Relaxed point defects in In8As7P (F-43m)

Each is one defect in a periodic cell, named by the atoms that it adds and removes. Nearby atoms may have rearranged, and its site needn't be the most stable one. Unless it was free, the lattice is the bulk crystal's, which may come from another functional.

One In vacancy (As28In31P4), relaxed in r2SCAN+rVV10:
63
Lattice="0 12.1135 0 -12.1135 0 0 0 0 12.1135" pbc="T T T"
P -6.078 0.008 0.006
As -3.004 3.022 0.008
P -12.105 6.035 0.006
As -6.078 6.036 0.007
As -9.091 9.11 0.008
As -3.008 9.105 0
As -11.899 0.215 0.212
As -9.303 2.811 0.211
In -4.568 1.49 1.488
In -7.662 4.452 1.455
In -1.399 4.484 1.54
In -10.624 7.545 1.488
In -4.54 7.574 1.515
In -7.629 10.715 1.54
In -1.431 10.683 1.454
As -9.3 0.211 2.81
As -11.903 2.814 2.81
As -3.003 0.01 3.019
As -6.077 3.024 3.021
As -9.089 6.036 3.021
As -3.007 6.03 3.016
As -12.103 9.111 3.019
As -6.084 9.106 3.016
In -7.661 1.46 4.45
In -10.653 4.452 4.45
In -1.398 1.542 4.48
In -1.504 7.577 4.524
In -4.537 10.61 4.524
In -10.572 10.716 4.48
In -4.574 4.557 4.555
In -7.556 7.54 4.555
P -12.106 0.008 6.033
As -6.079 0.009 6.033
As -9.09 3.023 6.035
As -3.008 3.017 6.026
As -12.104 6.035 6.033
As -9.096 9.106 6.026
P -6.059 6.054 6.052
As -3.025 9.089 6.057
In -10.624 1.489 7.543
In -7.556 4.557 7.538
In -4.57 7.544 7.541
In -1.472 10.642 7.535
In -4.54 1.517 7.571
In -1.506 4.526 7.573
In -10.597 7.573 7.571
In -7.588 10.608 7.573
As -9.091 0.01 9.107
As -3.008 0.003 9.103
As -12.103 3.022 9.107
As -6.084 3.018 9.103
As -9.096 6.029 9.103
As -3.025 6.059 9.086
As -12.11 9.106 9.103
As -6.055 9.089 9.086
In -4.537 4.526 10.606
In -1.472 7.538 10.639
In -7.588 7.576 10.606
In -4.576 10.642 10.639
In -7.631 1.542 10.713
In -1.431 1.459 10.681
In -10.571 4.483 10.713
In -10.655 10.683 10.681

One interstitial H atom (As28HIn32P4, charge +1), loosely relaxed in r2SCAN+rVV10:
65
Lattice="0 12.1135 0 -12.1135 0 0 0 0 12.1135" pbc="T T T"
P -6.069 0.005 0.013
P -12.098 6.043 0.018
As -6.056 6.057 0.034
In -10.601 1.509 1.513
In -4.556 1.478 1.468
In -7.59 4.529 1.51
In -1.488 4.561 1.478
In -10.624 7.55 1.484
In -4.524 7.584 1.521
In -7.55 10.62 1.48
In -1.511 10.6 1.509
As -3.019 0.01 3.02
As -6.074 2.983 2.986
As -0.01 3.024 3.019
As -3.025 6.045 3.024
As -9.1 6.055 3.014
As -12.11 9.085 3.022
As -6.054 9.093 3.023
As -9.093 12.093 3.02
In -7.586 1.501 4.527
In -10.603 4.533 4.525
In -4.534 4.471 4.478
In -1.478 7.536 4.522
In -7.595 7.59 4.514
In -4.569 10.644 4.52
In -1.478 1.488 4.564
In -10.626 10.621 4.563
P -6.256 5.822 5.871
P -12.096 0.012 6.042
As -9.127 2.986 6.041
As -2.966 9.148 5.986
As -6.051 0.028 6.061
As -3.02 3.022 6.054
As -12.084 6.063 6.06
As -9.084 9.093 6.061
H -5.412 6.55 6.717
In -1.491 4.546 7.538
In -7.578 10.637 7.545
In -1.444 10.666 7.536
In -10.64 1.479 7.558
In -4.525 1.523 7.584
In -7.635 4.468 7.589
In -10.587 7.583 7.585
In -4.179 7.953 7.91
As -9.09 0.002 9.09
As -6.064 3.013 9.097
As -0.011 3.029 9.08
As -9.095 6.042 9.094
As -2.985 6.022 9.138
As -6.108 9.134 9.14
As -0.011 9.082 9.086
As -3.029 12.097 9.085
In -7.553 1.48 10.635
In -1.518 1.511 10.593
In -4.58 4.539 10.623
In -10.638 4.556 10.626
In -7.579 7.53 10.625
In -10.601 10.594 10.595
In -1.444 7.539 10.669
In -4.574 10.661 10.664
As -0.001 -0.001 12.108
As -9.096 3.021 12.105
As -3.031 3.029 12.104
As -9.086 9.079 12.109
As -3.025 9.087 12.105

One interstitial H atom (As28HIn32P4, charge -1), relaxed in r2SCAN+rVV10:
65
Lattice="0 12.1135 0 -12.1135 0 0 0 0 12.1135" pbc="T T T"
As -3.192 8.906 0.147
In -1.402 4.538 1.45
In -10.6 1.473 1.49
In -4.534 1.456 1.459
In -7.537 4.548 1.507
In -10.611 7.536 1.467
In -1.576 10.506 1.462
In -7.532 10.661 1.455
In -4.806 7.259 1.811
As -2.979 0.001 3.004
As -12.079 2.996 3.019
As -6.041 2.973 2.979
As -2.85 6.011 3.042
As -9.079 6.059 3.004
H -5.851 6.117 2.999
As -12.076 9.103 2.998
As -9.077 12.107 3.017
As -6.081 9.188 3.052
In -4.668 4.702 4.414
In -7.546 1.504 4.522
In -10.572 4.54 4.516
In -7.488 7.525 4.517
In -1.429 7.588 4.545
In -4.505 10.638 4.536
In -1.493 1.516 4.575
In -10.61 10.631 4.566
P -12.112 0.002 6.048
As -9.061 3.022 6.044
As -3.091 3.072 5.977
As -9.084 9.061 6.035
As -3.004 9.079 6.039
As -6.039 0.002 6.062
As -12.076 6.039 6.065
P -6.05 6.08 6.091
In -10.608 1.481 7.527
In -1.528 4.506 7.517
In -7.522 4.568 7.534
In -7.571 10.585 7.542
In -1.472 10.618 7.54
In -4.496 1.514 7.552
In -4.535 7.543 7.55
In -10.592 7.573 7.582
As -12.107 3.017 9.058
As -6.044 3.004 9.058
As -9.074 6.044 9.068
As -2.984 6.054 9.066
As -6.025 9.101 9.061
As -0.027 9.059 9.104
As -9.077 12.102 9.073
As -3.029 12.073 9.094
In -4.506 4.517 10.543
In -7.552 7.582 10.549
In -7.537 1.489 10.608
In -1.494 1.489 10.577
In -10.607 4.552 10.598
In -10.594 10.579 10.581
In -1.546 7.57 10.685
In -4.517 10.551 10.674
As -6.076 6 12.006
As -9.09 3.007 12.101
As -2.998 3.021 12.099
P -12.085 6.059 12.073
As -9.059 9.079 12.101
P -6.031 12.11 12.073
As -0.021 12.058 12.111
